Relaxed structures: Fm-3m BaF2(111) on P-3m1 BaMg2As2(0001)

1 cell of BaF2(111) on 1 of BaMg2As2(0001), with [1-10] along [11-20]; the film is strained by +2.7% and +2.7% in the plane and −2.2% along its normal. The learned potential PET-MAD placed the film on the substrate, for up to three pairs of terminations. DFT then relaxed up to 6 Å on each side of the interface, with the rest of the substrate held and the rest of the film rigid, and the same atoms of each slab alone.

The interface (6 As, 9 Ba, 12 F and 6 Mg atoms), relaxed in r2SCAN+rVV10:
33
Lattice="4.468 0 0 -2.234 3.8694 0 0 0 56" pbc="T T F"
Mg 2.23 1.292 7.009
As -0.003 2.58 7.586
Ba 0.002 0.005 9.783
As 2.234 1.29 11.889
Mg 0 2.58 12.688
Mg 2.234 1.29 14.585
As 0 2.58 15.383
Ba 0 0 17.501
As 2.234 1.29 19.618
Mg 0 2.58 20.416
Mg 2.234 1.29 22.314
As 0 2.58 23.112
Ba -0.001 0.002 25.231
As 2.231 1.294 27.383
Mg -0.003 2.584 28.063
F -0.003 2.586 30.033
Ba 2.232 1.296 30.841
F -0.002 0.007 31.67
F 2.232 1.297 33.49
Ba -0.002 0.008 34.324
F -0.002 2.587 35.157
F -0.002 0.008 36.96
Ba -0.002 2.587 37.797
F 2.232 1.297 38.634
F -0.002 2.587 40.436
Ba 2.233 1.298 41.274
F -0.002 0.008 42.111
F 2.232 1.298 43.913
Ba 4.46 0.007 44.765
F -0.001 2.59 45.622
F -0.002 0.004 47.386
Ba -0.005 2.582 48.234
F 2.234 1.296 48.977

The strained slab of Fm-3m BaF2(111) alone (6 Ba and 12 F atoms), relaxed in r2SCAN+rVV10:
18
Lattice="4.468 0 0 -2.234 3.8694 0 0 0 32" pbc="T T F"
F -0.001 2.585 6.559
Ba 2.229 1.296 7.301
F -0.002 0.007 8.15
F 2.231 1.302 9.914
Ba -0.004 0.013 10.77
F 0 2.593 11.621
F -0.001 0.014 13.424
Ba 0 2.593 14.261
F 2.234 1.303 15.098
F -0.001 2.593 16.901
Ba 2.234 1.304 17.738
F 0 0.014 18.575
F 2.233 1.304 20.378
Ba -0.007 0.013 21.229
F 0.001 2.596 22.086
F -0.001 0.01 23.85
Ba -0.004 2.588 24.698
F 2.235 1.302 25.441
